Relaxed structures: Pmn21 Ag3AsS4(110) on P63mc ZnO(10-10)

1 cell of Ag3AsS4(110) on 4 of ZnO(10-10), with [001] along [1-210]; the film is strained by +0.0% and −1.4% in the plane and +0.6% along its normal. The learned potential PET-MAD placed the film on the substrate, for up to three pairs of terminations. DFT then relaxed up to 6 Å on each side of the interface, with the rest of the substrate held and the rest of the film rigid, and the same atoms of each slab alone.

The interface (30 Ag, 10 As, 64 O, 40 S and 64 Zn atoms), relaxed in r2SCAN+rVV10:
208
Lattice="6.4641 0 0 0 10.4037 0 0 0 60.48" pbc="T T F"
O 1.613 3.217 6.629
O 4.845 3.217 6.629
O 1.613 8.418 6.629
O 4.845 8.418 6.629
Zn 1.609 5.027 6.953
Zn 4.841 5.027 6.953
Zn 1.609 10.229 6.953
Zn 4.841 10.229 6.953
Zn 3.229 2.608 7.431
Zn 6.461 2.608 7.431
Zn 3.229 7.809 7.431
Zn 6.461 7.809 7.431
O 3.225 0.644 7.558
O 6.457 0.644 7.558
O 3.225 5.846 7.558
O 6.457 5.846 7.558
O 3.231 3.235 9.387
O 6.463 3.235 9.387
O 3.231 8.436 9.387
O 6.463 8.436 9.387
Zn 3.231 5.194 9.46
Zn 6.463 5.194 9.46
Zn 3.231 10.396 9.46
Zn 6.463 10.396 9.46
O 1.615 0.644 10.336
O 4.847 0.644 10.336
Zn 1.615 2.624 10.305
Zn 4.847 2.624 10.305
O 1.615 5.846 10.336
O 4.847 5.846 10.336
Zn 1.615 7.826 10.305
Zn 4.847 7.826 10.305
Zn 1.616 0.002 12.191
Zn 4.848 0.002 12.191
O 1.616 3.228 12.191
O 4.848 3.228 12.191
Zn 1.616 5.204 12.191
Zn 4.848 5.204 12.191
O 1.616 8.43 12.191
O 4.848 8.43 12.191
O 0 0.627 13.124
O 3.232 0.627 13.124
Zn 0 2.603 13.124
Zn 3.232 2.603 13.124
O 0 5.829 13.124
O 3.232 5.829 13.124
Zn 0 7.805 13.124
Zn 3.232 7.805 13.124
Zn 0 0.002 14.99
Zn 3.232 0.002 14.99
O 0 3.228 14.99
O 3.232 3.228 14.99
Zn 0 5.204 14.99
Zn 3.232 5.204 14.99
O 0 8.43 14.99
O 3.232 8.43 14.99
O 1.616 0.627 15.923
O 4.848 0.627 15.923
Zn 1.616 2.603 15.923
Zn 4.848 2.603 15.923
O 1.616 5.829 15.923
O 4.848 5.829 15.923
Zn 1.616 7.805 15.923
Zn 4.848 7.805 15.923
Zn 1.616 0.002 17.789
Zn 4.848 0.002 17.789
O 1.616 3.228 17.789
O 4.848 3.228 17.789
Zn 1.616 5.204 17.789
Zn 4.848 5.204 17.789
O 1.616 8.43 17.789
O 4.848 8.43 17.789
O 0 0.627 18.722
O 3.232 0.627 18.722
Zn 0 2.603 18.722
Zn 3.232 2.603 18.722
O 0 5.829 18.722
O 3.232 5.829 18.722
Zn 0 7.805 18.722
Zn 3.232 7.805 18.722
Zn 0 0.002 20.588
Zn 3.232 0.002 20.588
O 0 3.228 20.588
O 3.232 3.228 20.588
Zn 0 5.204 20.588
Zn 3.232 5.204 20.588
O 0 8.43 20.588
O 3.232 8.43 20.588
O 1.616 0.627 21.521
O 4.848 0.627 21.521
Zn 1.616 2.603 21.521
Zn 4.848 2.603 21.521
O 1.616 5.829 21.521
O 4.848 5.829 21.521
Zn 1.616 7.805 21.521
Zn 4.848 7.805 21.521
Zn 1.606 0.016 23.39
Zn 4.856 0.014 23.413
O 1.589 3.217 23.391
O 4.84 3.229 23.381
Zn 1.617 5.189 23.377
Zn 4.846 5.204 23.371
O 1.617 8.445 23.369
O 4.846 8.434 23.405
O 0.014 0.615 24.343
O 3.218 0.6 24.32
Zn 3.225 2.559 24.269
Zn 6.434 2.574 24.319
O 6.463 5.847 24.26
O 3.232 5.856 24.258
Zn 0.025 7.812 24.287
Zn 3.207 7.82 24.298
O 3.201 3.217 26.118
Zn 3.277 5.175 26.114
Zn 6.433 5.186 26.12
O 6.391 3.222 26.205
O 0.088 8.465 26.18
O 3.152 8.462 26.219
Zn 0.024 0.052 26.295
Zn 3.216 0.057 26.259
Zn 4.861 7.825 26.735
Zn 1.584 2.561 26.931
O 1.633 5.736 26.939
O 4.85 5.952 26.925
O 4.847 0.652 27.014
Zn 4.78 2.529 27.144
Zn 1.627 7.667 27.116
O 1.63 0.68 27.211
Ag 1.296 4.668 28.871
S 4.076 3.774 29.034
Ag 5.04 6.078 29.27
S 0.799 7.316 29.331
Ag 1.951 0.569 29.503
S 4.433 0.603 30.263
S 0.802 2.795 30.321
As 5.044 2.611 30.607
S 3.989 7.511 31.027
As 1.815 7.666 31.251
S 1.273 9.734 31.678
Ag 5.276 9.54 32.134
Ag 2.002 3.84 32.34
S 4.494 3.494 32.548
S 0.995 6.179 32.639
Ag 4.872 6.051 32.921
Ag 1.577 10.369 34.069
S 4.152 9.983 34.292
Ag 5.254 1.793 34.37
S 1.203 2.394 34.361
Ag 2.002 6.566 34.894
S 4.448 6.594 35.383
S 0.817 8.697 35.754
As 5.101 8.659 35.76
As 1.866 2.931 36.389
S 4.047 2.907 36.393
S 1.211 4.997 36.763
Ag 5.238 5.036 37.269
S 4.432 9.202 37.784
Ag 2.02 9.807 37.772
S 0.92 1.617 37.866
Ag 4.803 1.275 38.169
Ag 1.571 5.658 39.172
S 4.152 5.316 39.498
Ag 5.254 7.53 39.575
S 1.203 8.132 39.566
Ag 2.002 1.9 40.1
S 4.448 1.927 40.588
S 0.817 4.03 40.959
As 5.101 3.993 40.966
S 4.047 8.645 41.599
As 1.866 8.668 41.594
S 1.211 0.331 41.968
Ag 5.238 0.37 42.475
S 4.432 4.536 42.99
Ag 2.02 5.141 42.978
S 0.92 7.354 43.071
Ag 4.803 7.012 43.375
Ag 1.571 0.991 44.378
S 4.152 0.65 44.703
Ag 5.254 2.864 44.781
S 1.203 3.465 44.772
Ag 2.002 7.637 45.305
S 4.448 7.665 45.794
As 5.101 9.73 46.171
S 0.817 9.768 46.165
As 1.866 4.002 46.8
S 4.047 3.978 46.804
S 1.211 6.069 47.174
Ag 5.238 6.107 47.68
Ag 2.02 0.475 48.183
S 4.432 10.273 48.195
S 0.92 2.688 48.277
Ag 4.803 2.346 48.58
Ag 1.671 6.843 49.607
S 4.234 6.772 49.833
S 1.296 9.331 50.197
Ag 5.266 9.048 50.334
Ag 1.557 2.783 50.659
S 4.072 3.318 50.778
S 0.668 5.131 51.212
As 4.946 5.274 51.272
Ag 5.495 1.602 51.76
As 1.962 9.915 52.238
S 4.152 9.985 52.438
S 1.268 1.511 52.745
Ag 1.941 6.542 52.761
Ag 5.458 7.925 53.187
S 4.269 5.763 53.278
S 1.253 8.638 53.859

The strained slab of Pmn21 Ag3AsS4(110) alone (30 Ag, 10 As and 40 S atoms), relaxed in r2SCAN+rVV10:
80
Lattice="6.4641 0 0 0 10.4037 0 0 0 38.4" pbc="T T F"
S 4.476 4.078 6.639
S 1.069 6.942 7.186
Ag 2.205 4.746 7.309
S 4.48 0.763 7.741
Ag 5.224 6.167 7.735
S 0.9 2.703 8.026
As 5.169 2.765 8.233
Ag 2.231 0.703 8.722
As 1.733 7.408 9.201
S 3.916 7.56 9.262
S 0.866 9.36 9.726
Ag 4.807 9.917 9.831
Ag 2.048 3.587 10.12
S 4.537 3.368 10.283
S 1.022 5.896 10.628
Ag 4.92 5.856 10.861
Ag 1.59 10.361 11.928
S 4.146 9.976 12.202
Ag 5.247 1.786 12.28
S 1.197 2.388 12.27
Ag 1.996 6.559 12.804
S 4.442 6.587 13.292
S 0.811 8.69 13.663
As 5.094 8.652 13.67
As 1.86 2.924 14.298
S 4.04 2.901 14.303
S 1.205 4.991 14.672
Ag 5.232 5.029 15.179
S 4.426 9.195 15.694
Ag 2.014 9.801 15.682
S 0.914 1.611 15.775
Ag 4.796 1.268 16.079
Ag 1.564 5.651 17.082
S 4.146 5.31 17.407
Ag 5.247 7.524 17.485
S 1.197 8.125 17.476
Ag 1.996 1.893 18.009
S 4.442 1.921 18.498
S 0.811 4.024 18.869
As 5.094 3.986 18.875
S 4.04 8.638 19.508
As 1.86 8.661 19.504
S 1.205 0.325 19.878
Ag 5.232 0.363 20.384
S 4.426 4.529 20.899
Ag 2.014 5.135 20.887
S 0.914 7.348 20.981
Ag 4.796 7.006 21.284
Ag 1.564 0.985 22.287
S 4.146 0.644 22.613
Ag 5.247 2.857 22.691
S 1.197 3.459 22.681
Ag 1.996 7.63 23.215
S 4.442 7.658 23.703
As 5.094 9.723 24.081
S 0.811 9.761 24.074
As 1.86 3.995 24.709
S 4.04 3.972 24.714
S 1.205 6.062 25.083
Ag 5.232 6.101 25.59
Ag 2.014 0.468 26.093
S 4.426 10.266 26.105
S 0.914 2.682 26.186
Ag 4.796 2.339 26.49
Ag 1.664 6.837 27.517
S 4.228 6.766 27.742
S 1.29 9.324 28.107
Ag 5.259 9.041 28.244
Ag 1.55 2.776 28.568
S 4.066 3.311 28.687
S 0.662 5.124 29.122
As 4.94 5.268 29.181
Ag 5.489 1.596 29.67
As 1.956 9.909 30.148
S 4.146 9.978 30.348
S 1.262 1.504 30.654
Ag 1.935 6.536 30.671
Ag 5.452 7.918 31.096
S 4.263 5.756 31.187
S 1.247 8.632 31.768
